Relaxed structures from a DFT study of an ordered monolayer of the sulfonic acid C12H26O3S (R-SO3H → RSO3* + ½ H2, R = dodecyl) on bare Mo(110)

They can include metastable forms, forms that only their symmetry keeps from distorting, and reference structures, such as a clean host or a free molecule. Many lattices were held, and may come from another functional. Learned potentials proposed many of the starting structures, and made any amorphous part.

A slab (12 C, 25 H, 12 Mo, 3 O and 1 S atoms), relaxed in rev-vdW-DF2 with the first 6 atoms held:
53
Lattice="0.9076 5.1342 0 -3.6304 2.5671 0 0 0 42" pbc="T T F"
Mo -1.815 1.284 1
Mo -2.723 3.851 1
Mo 0 3.851 1
Mo 0 0 3.223
Mo -0.908 2.567 3.223
Mo -1.815 5.134 3.223
Mo -1.815 1.284 5.442
Mo -2.724 3.85 5.442
Mo 0 3.852 5.457
Mo -0.9 2.57 7.622
Mo -1.83 5.144 7.603
Mo -2.724 7.689 7.626
O -0.737 2.813 9.821
O 0.721 4.892 9.851
O -1.726 5.057 9.864
S -0.556 4.233 10.233
C -0.504 4.152 12.015
H -1.763 2.411 12.088
H 0.459 3.661 12.237
H -2.623 3.917 12.404
H -0.449 5.196 12.367
C -1.678 3.38 12.611
C -1.488 3.164 14.114
H -1.785 6.505 14.223
H -0.516 2.659 14.285
H -3.57 2.849 14.636
H -1.41 4.141 14.631
C -2.596 2.335 14.762
C -2.349 2.058 16.245
H -2.652 5.4 16.347
H -1.374 1.544 16.361
H -2.246 3.018 16.788
H 0.122 4.306 16.812
C -2.535 6.351 16.904
C -2.259 6.044 18.376
H 0.155 1.688 18.477
H -1.286 5.521 18.465
H -2.138 6.994 18.934
C 0.281 2.635 19.04
H -0.69 3.161 18.961
C -3.06 4.885 20.507
H -0.65 0.532 20.616
H -2.09 4.356 20.583
H -1.489 2.006 21.102
H -2.928 5.831 21.067
C -0.518 1.478 21.177
C -0.226 1.159 22.644
H -2.885 3.2 22.714
H -0.554 4.498 22.764
H -0.096 2.102 23.206
C -0.41 5.45 23.301
H -1.378 5.978 23.295
H -0.166 5.211 24.348

A slab (12 C, 25 H, 12 Mo, 3 O and 1 S atoms), relaxed in rev-vdW-DF2 with the first 6 atoms held:
53
Lattice="0.9076 5.1342 0 -3.6304 2.5671 0 0 0 42" pbc="T T F"
Mo -1.815 1.284 1
Mo -2.723 3.851 1
Mo 0 3.851 1
Mo 0 0 3.223
Mo -0.908 2.567 3.223
Mo -1.815 5.134 3.223
Mo -2.713 3.863 5.441
Mo -0.917 6.406 5.446
Mo -0.001 3.849 5.471
Mo -2.705 7.678 7.547
Mo -0.924 2.591 7.562
Mo -1.816 5.128 7.734
O -0.229 5.069 9.531
O 0.214 2.635 9.582
S 0.168 3.904 10.42
H -2.048 3.476 11.05
O -2.227 6.705 11.13
C -1.135 3.724 11.613
H -1.238 4.738 12.036
H -0.725 1.684 12.176
C -0.791 2.672 12.665
H 0.202 2.891 13.099
H -2.835 2.479 13.332
C -1.839 2.63 13.78
H -1.87 3.611 14.295
H -0.561 5.691 14.271
C -1.567 1.525 14.801
H -0.588 1.7 15.289
H -2.722 6.345 15.372
C -1.75 6.543 15.866
H -2.777 2.383 16.378
H -1.348 4.481 16.396
C -1.48 5.456 16.907
H -0.515 5.661 17.41
H 0.081 2.559 17.451
C -2.584 5.333 17.956
H -2.186 3.273 18.498
H -2.717 6.308 18.464
C -2.319 4.25 19.003
H -0.757 1.348 19.544
H -1.355 4.458 19.508
C 0.204 1.567 20.051
H 0.063 2.548 20.544
H -2.09 7.222 20.618
C -3.16 3.066 21.112
H -2.212 3.296 21.637
H -0.694 5.275 21.608
C 0.251 5.502 22.137
H -0.817 1.346 22.627
H -2.971 6.009 22.74
C 0.515 4.435 23.198
H -2.205 7.234 23.776
H -0.322 4.358 23.91

A slab (12 C, 25 H, 12 Mo, 3 O and 1 S atoms), relaxed in rev-vdW-DF2 with the first 6 atoms held:
53
Lattice="0.9076 5.1342 0 -3.6304 2.5671 0 0 0 42" pbc="T T F"
Mo -1.815 1.284 1
Mo -2.723 3.851 1
Mo 0 3.851 1
Mo 0 0 3.223
Mo -0.908 2.567 3.223
Mo -1.815 5.134 3.223
Mo -0.002 3.848 5.442
Mo -2.721 3.853 5.442
Mo -1.814 1.283 5.459
Mo -0.918 2.56 7.629
Mo -1.818 5.144 7.627
Mo -2.709 7.691 7.596
O 0.818 5.187 9.818
O -1.07 2.301 9.866
O -1.63 5.362 9.853
S -0.343 6.004 10.233
C -0.331 5.959 12.015
H -2.717 3.572 12.062
H -0.452 4.889 12.257
H -1.237 6.494 12.346
H 0.061 2.495 12.463
C 0.042 1.4 12.616
C 0.145 1.051 14.103
H -3.523 2.516 14.218
H -1.331 3.778 14.232
H -0.745 1.435 14.64
H -2.19 5.247 14.711
C -2.221 4.141 14.783
C -2.117 3.717 16.248
H -2.156 2.611 16.309
H 0.038 3.871 16.385
H -3.008 4.077 16.799
C -0.853 4.215 16.946
H -0.824 5.323 16.907
H -0.776 2.647 18.436
C -0.747 3.755 18.399
H -2.223 6.48 18.545
H -1.64 4.095 18.959
C 0.514 4.25 19.107
H 0.54 5.357 19.077
C 0.615 3.779 20.557
H -3.024 5.238 20.583
H -1.773 1.409 20.729
H -0.29 4.098 21.11
H -2.674 2.833 21.256
C -1.772 6.859 21.281
C -1.675 6.386 22.732
H -1.664 5.28 22.752
H -0.423 1.493 22.942
H -2.589 6.688 23.276
C -1.351 1.794 23.456
H -1.366 2.896 23.489
H -1.296 1.43 24.493

A slab (24 C, 50 H, 28 Mo, 6 O and 2 S atoms), relaxed in rev-vdW-DF2 with the first 14 atoms held:
110
Lattice="-9.076 2.5671 0 -0.9076 -5.1342 0 0 0 42" pbc="T T F"
Mo -2.723 -3.851 1
Mo -9.076 -1.284 1
Mo -6.353 -1.284 1
Mo -3.63 -1.284 1
Mo -0.908 -1.284 1
Mo -7.261 1.283 1
Mo -4.538 1.284 1
Mo -7.261 -2.567 3.223
Mo -4.538 -2.567 3.223
Mo -1.815 -2.567 3.223
Mo -8.168 0 3.223
Mo -5.446 0 3.223
Mo -2.723 0 3.223
Mo 0 0 3.223
Mo -5.445 -3.849 5.467
Mo -2.735 -3.834 5.457
Mo -9.079 -1.287 5.453
Mo -6.356 -1.286 5.453
Mo -3.631 -1.282 5.452
Mo -0.903 -1.282 5.452
Mo -7.247 1.267 5.461
Mo 0 -0.003 7.536
Mo -7.292 -2.563 7.634
Mo -1.812 -2.588 7.637
Mo -4.572 -2.543 7.639
Mo -8.171 0.017 7.641
Mo -5.41 -0.018 7.63
Mo -2.695 -0.001 7.621
O -5.535 0.112 9.84
O -2.51 0.197 9.815
O -1.945 -2.912 9.896
O -7.506 -2.785 9.877
O -4.412 -2.67 9.922
O -8.007 0.284 9.898
S -3.251 -3.524 10.268
S -6.71 0.916 10.265
H -1.251 -0.409 11.782
C -3.235 -3.69 12.049
H -5.897 -1.121 11.979
C -6.626 0.907 12.046
H -4.259 -4.023 12.291
H -5.714 1.484 12.271
H -7.496 1.481 12.403
C -2.2 -4.719 12.518
H -1.196 -4.256 12.533
H -3.078 -2.682 12.467
H -7.56 -0.973 12.57
C -6.559 -0.508 12.619
H -0.605 -2.019 13.537
H -2.683 -0.574 13.838
C -1.654 -0.162 13.889
H -5.323 -2.539 14.007
C -6.028 -0.499 14.055
H -5.024 -0.032 14.063
C -0.704 -1.269 14.347
H -8.766 1.718 14.5
H -2.595 -4.494 14.652
H -6.938 -2.355 14.706
C -5.932 -1.893 14.671
H -6.664 0.145 14.692
H -9.152 -1.232 15.258
H -2.174 -2.391 15.468
C -1.163 -1.967 15.628
H -4.568 -3.929 15.991
H -4.32 -1.421 16.034
C -5.317 -1.901 16.07
C -9.291 -0.507 16.085
H -8.29 -0.074 16.277
H -1.276 -1.221 16.439
C -5.185 -3.302 16.666
H -5.928 -1.269 16.744
H -5.273 1.349 16.698
H -7.73 2.078 16.949
H -1.682 -4.261 17.147
C -0.685 -3.816 17.335
C -8.789 -2.339 17.781
H -3.581 -2.816 18.037
H -7.796 -1.888 17.972
H -2.879 -0.194 17.995
C -4.571 -3.311 18.065
H -0.83 -3.093 18.162
H -7.186 0.243 18.644
H -5.195 -2.691 18.74
H -4.504 -0.076 18.676
C -3.516 0.423 18.66
H -0.249 -0.991 18.834
C -8.336 2.037 19.026
C -7.35 0.96 19.474
H -6.364 1.423 19.672
H -9.402 -2.381 19.856
H -2.841 -4.213 20.048
H -2.166 -1.601 20.019
C -2.923 0.427 20.069
H -6.596 -1.581 20.37
H -8.786 -0.274 20.51
H -4.465 -4.08 20.728
H -3.779 -1.451 20.718
C -2.786 -0.965 20.682
C -7.808 0.199 20.718
C -6.806 -0.858 21.177
H -5.848 -0.395 21.463
H -7.99 0.919 21.538
H -7.177 -1.424 22.046
H -1.167 -0.506 22.038
H -1.502 -3.03 22.084
C -2.176 -0.955 22.084
C -2.097 -2.346 22.711
H -2.774 -0.29 22.735
H -3.101 -2.788 22.816
H -1.635 -2.319 23.709

A slab (24 C, 50 H, 28 Mo, 6 O and 2 S atoms), relaxed in rev-vdW-DF2 with the first 14 atoms held:
110
Lattice="-9.076 2.5671 0 -0.9076 -5.1342 0 0 0 42" pbc="T T F"
Mo -2.723 -3.851 1
Mo -9.076 -1.284 1
Mo -6.353 -1.284 1
Mo -3.63 -1.284 1
Mo -0.908 -1.284 1
Mo -7.261 1.283 1
Mo -4.538 1.284 1
Mo -7.261 -2.567 3.223
Mo -4.538 -2.567 3.223
Mo -1.815 -2.567 3.223
Mo -8.168 0 3.223
Mo -5.446 0 3.223
Mo -2.723 0 3.223
Mo 0 0 3.223
Mo -7.257 1.292 5.443
Mo -4.525 1.271 5.447
Mo -2.725 -3.849 5.462
Mo -9.092 -1.269 5.452
Mo -6.355 -1.285 5.458
Mo -3.633 -1.288 5.478
Mo -0.913 -1.281 5.455
Mo -7.24 -2.574 7.538
Mo -1.826 -2.574 7.642
Mo -8.178 -0.029 7.622
Mo -2.729 -0.011 7.637
Mo -5.491 0.052 7.629
Mo -9.065 2.545 7.611
Mo -4.529 -2.547 7.65
O -9.751 -2.455 9.844
O -8.239 -0.465 9.807
O -2.924 -0.211 9.828
O -1.615 -2.733 9.947
O -4.432 -2.223 9.904
O -5.378 0.052 9.906
S -9.54 -1.04 10.26
S -4.22 -0.797 10.275
H -3.884 -4.083 11.949
H -8.148 0.652 11.933
C -9.353 -1.128 12.033
C -4.067 -0.804 12.056
H -8.62 -1.942 12.167
H -3.273 -1.549 12.226
H -1.244 -4.034 12.439
H -5.014 -1.204 12.456
C -8.844 0.176 12.646
C -3.678 0.556 12.643
H -4.568 1.208 12.707
H -0.606 -1.685 12.788
H -7.302 -0.811 13.781
H -6.882 1.684 13.82
H -2.792 -2.91 13.876
H -2.162 -0.31 13.907
C -8.115 -0.081 13.967
C -3.016 0.389 14.016
C -3.407 -3.441 14.627
C -7.514 1.181 14.578
H -8.793 -0.564 14.697
H -3.712 -0.103 14.724
H -8.322 1.898 14.826
H -4.256 -2.767 14.856
H -1.719 -4.334 15.632
H -5.855 0.206 15.56
H -6.408 -2.417 15.678
H -1.447 -1.813 15.707
C -6.674 0.905 15.823
C -2.562 -3.659 15.884
C -6.988 -2.968 16.445
C -2.003 -2.37 16.486
H -3.155 -4.197 16.648
H -7.289 0.376 16.577
H -7.809 -2.286 16.746
H -2.838 -1.709 16.79
H -4.361 1.215 17.346
H -9.322 -0.703 17.368
H -4.961 -1.409 17.519
H -9.039 1.8 17.52
C -6.096 -3.249 17.651
C -1.083 -2.614 17.682
C -5.518 -1.985 18.284
C -0.514 -1.334 18.295
H -5.764 1.324 18.413
H -1.629 -3.182 18.46
H -6.348 -1.326 18.607
H -1.347 -0.677 18.614
H -3.771 -2.92 19.151
H -7.835 0.314 19.165
H -8.427 -2.332 19.356
H -3.48 -0.421 19.37
C -4.606 -2.268 19.476
C -8.668 0.971 19.486
C -4.042 -1.006 20.125
C -8.097 2.24 20.116
H -5.164 -2.85 20.233
H -9.219 0.397 20.256
H -9.836 -2.227 20.417
H -4.878 -0.354 20.444
H -2.3 -1.934 21.005
H -6.378 1.299 21.028
H -2.936 -4.546 21.249
H -6.962 -1.318 21.222
C -3.14 -1.288 21.326
C -7.208 1.967 21.33
C -7.548 -1.895 21.956
C -2.596 -0.017 21.975
H -3.704 -1.876 22.073
H -7.788 1.405 22.085
H -8.357 -1.239 22.319
H -3.417 0.613 22.357
H -6.891 -2.119 22.811
H -1.928 -0.243 22.821

A slab (24 C, 50 H, 28 Mo, 6 O and 2 S atoms), relaxed in rev-vdW-DF2 with the first 14 atoms held:
110
Lattice="4.538 10.2683 0 -3.6304 2.5671 0 0 0 42" pbc="T T F"
Mo -1.815 1.284 1
Mo -2.723 3.851 1
Mo 0 3.851 1
Mo -0.908 6.418 1
Mo 1.815 6.418 1
Mo 0.908 8.985 1
Mo 3.63 8.985 1
Mo 0 0 3.223
Mo -0.908 2.567 3.223
Mo -1.815 5.134 3.223
Mo 0.908 5.134 3.223
Mo 0 7.701 3.223
Mo 2.723 7.701 3.223
Mo 1.815 10.268 3.223
Mo 0 3.848 5.45
Mo 0.904 8.989 5.413
Mo -1.813 1.284 5.471
Mo -2.722 3.85 5.459
Mo -0.907 6.412 5.467
Mo 1.821 6.425 5.462
Mo 3.626 8.98 5.47
Mo 2.719 7.704 7.536
Mo -3.613 2.555 7.616
Mo -0.922 2.554 7.647
Mo 0.926 5.117 7.597
Mo -1.808 5.151 7.651
Mo 0.005 7.726 7.655
Mo 1.797 10.252 7.669
O 0.866 5.194 9.795
O -1.077 2.297 9.87
O -1.572 5.375 9.943
O -0.114 7.444 9.851
O 4.449 10.322 9.859
O 2.005 10.484 9.884
S -0.273 6.017 10.257
S 3.287 11.141 10.264
H 2.058 6.293 11.762
C -0.074 6.065 12.03
H -2.743 3.709 12.126
H 1.21 7.802 12.096
C 3.285 11.144 12.05
H -0.03 2.629 12.326
H 3.227 10.079 12.335
H -0.114 5.013 12.358
H -0.947 6.598 12.441
C 1.258 6.736 12.383
H 2.347 11.64 12.352
C -0.012 1.562 12.613
H 0.115 9.367 13.566
C 1.611 6.595 13.864
H 2.923 8.313 13.959
C 0.095 1.415 14.134
H 1.639 5.522 14.14
H -1.395 4.228 14.155
C 2.957 7.235 14.211
H 0.104 0.34 14.403
H 1.338 3.161 14.413
H 0.816 7.044 14.49
H -0.802 1.844 14.623
C -2.275 4.652 14.678
H 1.854 9.8 15.415
C -0.291 9.635 15.681
H 1.052 11.331 15.791
H -0.277 8.557 15.937
C 1.061 10.251 16.043
H 0.081 4.733 16.06
C -2.064 4.51 16.184
H 2.552 7.515 16.319
H -0.783 6.241 16.374
H -2.053 3.436 16.456
C -0.76 5.165 16.639
H 0.711 2.387 16.73
H 3.569 10.24 17.29
C 1.419 10.082 17.52
H -1.773 1.504 17.65
H 1.423 9.003 17.774
H 1.681 5.222 17.929
C 2.766 10.693 17.905
C -0.464 5.02 18.129
H 0.622 10.532 18.143
H 0.841 6.738 18.273
H -0.449 3.945 18.397
C 0.863 5.661 18.534
H -1.288 5.466 18.719
H -2.92 3.011 19.194
C 3.098 10.525 19.388
H -0.119 1.963 19.549
H 3.109 9.446 19.639
C -0.108 0.883 19.799
H -0.293 8.287 19.803
C 1.193 5.507 20.018
H 2.283 10.965 19.995
H 2.492 7.229 20.164
H 1.216 4.43 20.276
C 2.521 6.15 20.416
H 0.376 5.943 20.625
H -1.258 3.524 21.114
C 0.209 0.711 21.285
H -2.128 5.021 21.516
H 1.147 12.468 21.526
C -2.102 3.933 21.694
H 1.384 8.827 21.692
H -0.619 1.132 21.885
C -0.772 8.552 21.898
H -0.727 7.474 22.142
H 0.497 10.312 22.102
C 0.544 9.226 22.285
H 2.035 6.4 22.508
H -1.884 3.776 22.762
H 0.782 9.077 23.349

A slab (12 C, 25 H, 16 Mo, 3 O and 1 S atoms), relaxed in rev-vdW-DF2 with the first 8 atoms held:
57
Lattice="-5.4456 0 0 -0.9076 -5.1342 0 0 0 42" pbc="T T F"
Mo -5.446 -3.851 1
Mo -2.723 -3.851 1
Mo -3.63 -1.284 1
Mo -0.908 -1.284 1
Mo -4.538 -2.567 3.223
Mo -1.815 -2.567 3.223
Mo -2.723 0 3.223
Mo 0 0 3.223
Mo -2.712 -3.865 5.451
Mo -5.437 -3.844 5.453
Mo -3.635 -1.279 5.471
Mo -0.923 -1.271 5.467
Mo -4.513 -2.579 7.547
Mo -1.796 -2.568 7.625
Mo -0.01 -0.018 7.65
Mo -3.681 -5.088 7.662
O -1.651 -2.349 9.823
O -0.134 -0.352 9.861
O -2.589 -0.072 9.988
S -1.433 -0.946 10.288
H -5.731 -3.028 11.665
H -4.625 -1.723 12.103
C -1.265 -1.148 12.057
C -5.606 -2.169 12.348
H -2.249 -1.501 12.408
H -1.067 -0.149 12.482
H -4.881 -4.628 13.24
H -3.624 -3.51 13.775
C -5.627 -2.68 13.789
C -4.658 -3.846 13.993
H -1.206 -3.018 14.041
H -5.393 -1.864 14.501
H -3.067 -1.27 14.848
C -4.722 -4.448 15.395
H -1.817 -0.154 15.413
H -5.759 -4.783 15.6
C -2.858 -0.487 15.603
H -4.509 -3.664 16.147
H -2.153 -3.037 16.464
C -2.95 -1.096 17
H -0.942 -1.9 17.067
C -1.98 -2.254 17.229
H -3.987 -1.445 17.177
H -2.768 -0.309 17.756
H -1.305 -4.821 18.1
C -2.093 -2.873 18.622
H -5.532 -3.682 18.68
H -3.131 -3.226 18.783
C -1.124 -4.031 18.855
H -1.922 -2.091 19.386
H -4.972 -1.47 19.74
C -1.223 -4.636 20.255
H -3.747 -0.333 20.34
H -2.261 -4.976 20.43
C -4.792 -0.663 20.469
H -1.032 -3.846 21.006
H -4.884 -1.094 21.479

A slab (12 C, 25 H, 16 Mo, 3 O and 1 S atoms), relaxed in rev-vdW-DF2 with the first 8 atoms held:
57
Lattice="5.4456 0 0 -1.8152 5.1342 0 0 0 42" pbc="T T F"
Mo 0.908 1.284 1
Mo 3.63 1.284 1
Mo 0 3.851 1
Mo 2.723 3.851 1
Mo 0 0 3.223
Mo 2.723 0 3.223
Mo -0.908 2.567 3.223
Mo 1.815 2.567 3.223
Mo 0.015 3.842 5.419
Mo 0.906 1.283 5.479
Mo 3.616 1.297 5.464
Mo 2.727 3.855 5.477
Mo -1.779 5.109 7.531
Mo 1.755 2.607 7.649
Mo 2.738 0.007 7.654
Mo 4.532 2.556 7.659
O 2.957 0.235 9.848
O 4.371 2.304 9.873
O 1.906 2.471 9.953
S 3.094 1.655 10.286
H 4.882 0.175 11.647
C 3.22 1.505 12.061
H 2.373 0.861 12.347
C 4.572 0.882 12.439
H -0.107 1.676 12.459
H 3.07 2.51 12.487
H -0.946 4.14 13.315
H 1.976 4.436 13.683
C 4.521 0.131 13.77
C -1.375 4.703 14.17
H 1.14 0.406 14.359
H 4.14 0.789 14.575
H 0.376 2.681 14.932
H 3.326 2.958 15.212
C 4.026 3.797 15.4
C -0.05 3.239 15.79
H 0.647 4.079 15.978
H 3.6 4.357 16.255
H 1.713 1.217 16.569
H 4.66 1.49 16.833
C -0.09 2.331 17.019
C 1.279 1.78 17.419
H 1.974 2.622 17.606
H -0.521 2.892 17.872
H 1.22 4.897 18.215
H 0.536 0.037 18.465
C 1.231 0.878 18.653
C 2.596 0.325 19.064
H 3.29 1.165 19.26
H 0.796 1.442 19.501
H 2.552 3.443 19.856
H 0.026 3.718 20.1
C 0.725 4.553 20.295
C 2.095 4.001 20.69
H 2.787 4.816 20.959
H 0.293 5.117 21.142
H 2.028 3.319 21.552

A slab (12 C, 25 H, 16 Mo, 3 O and 1 S atoms), relaxed in rev-vdW-DF2 with the first 8 atoms held:
57
Lattice="-5.4456 0 0 -0.9076 -5.1342 0 0 0 42" pbc="T T F"
Mo -5.446 -3.851 1
Mo -2.723 -3.851 1
Mo -3.63 -1.284 1
Mo -0.908 -1.284 1
Mo -4.538 -2.567 3.223
Mo -1.815 -2.567 3.223
Mo -2.723 0 3.223
Mo 0 0 3.223
Mo -2.731 -3.857 5.453
Mo -5.457 -3.836 5.452
Mo -3.626 -1.288 5.472
Mo -0.891 -1.295 5.467
Mo -3.655 -5.117 7.547
Mo -0.923 -5.131 7.632
Mo -1.803 -2.547 7.644
Mo -4.485 -2.607 7.662
O -1.68 -2.232 9.828
O -0.192 -0.214 9.849
O -4.67 -2.482 9.995
S -0.395 -1.626 10.288
H -2.529 -0.542 11.57
H -2.196 -4.557 12.13
C -0.646 -1.488 12.053
C -1.719 -0.423 12.314
H -0.961 -2.491 12.384
H -5.118 -1.247 12.51
H -4.957 -4.48 13.112
C -2.323 -0.502 13.715
H -2.823 -1.482 13.839
H -3.719 -3.539 13.941
C -4.243 -4.516 13.959
H -1.532 -0.465 14.488
H -1.284 -3.495 14.671
C -5.008 -4.664 15.273
H -4.627 -0.505 15.278
C -6.021 -3.547 15.521
H -5.496 -2.571 15.536
H -4.293 -4.707 16.116
H -3.073 -2.537 16.239
H -1.885 -4.696 16.8
C -1.357 -3.722 16.823
C -2.367 -2.607 17.089
H -1.838 -1.634 17.121
H -6.094 -3.787 17.671
H -4.862 -1.598 17.824
H -3.686 -3.769 18.348
C -3.15 -2.8 18.387
C -4.153 -1.683 18.671
H -3.62 -0.713 18.718
H -2.443 -2.882 19.235
H -1.21 -0.665 19.417
H -5.462 -2.862 19.918
C -4.935 -1.891 19.968
C -0.495 -0.774 20.249
H -0.891 -4.94 20.373
H -4.224 -1.975 20.811
H -1.073 -0.966 21.167
